Relaxed structures from a DFT study of the gas-phase abstraction GaF3 + CH3 → GaF2 + CH3F

They can include metastable forms and fragments. Learned potentials proposed many of the starting structures.

A free molecule (2 F and 1 Ga atoms, doublet), relaxed in ωB97X-D3(BJ):
3
pbc="F F F"
Ga 0.421 -0.281 -0.351
F 0.882 0.758 0.993
F -1.304 -0.477 -0.641

The reactants' complex (1 C, 3 F, 1 Ga and 3 H atoms, doublet), relaxed in ωB97X-D3(BJ):
8
pbc="F F F"
Ga 0.134 -0.162 -1.112
F -1.556 -0.371 -1.499
F 0.891 1.372 -1.462
F 1.145 -1.582 -0.986
C -0.143 0.173 1.178
H -0.659 -0.772 1.372
H 0.923 0.251 1.415
H -0.734 1.09 1.094
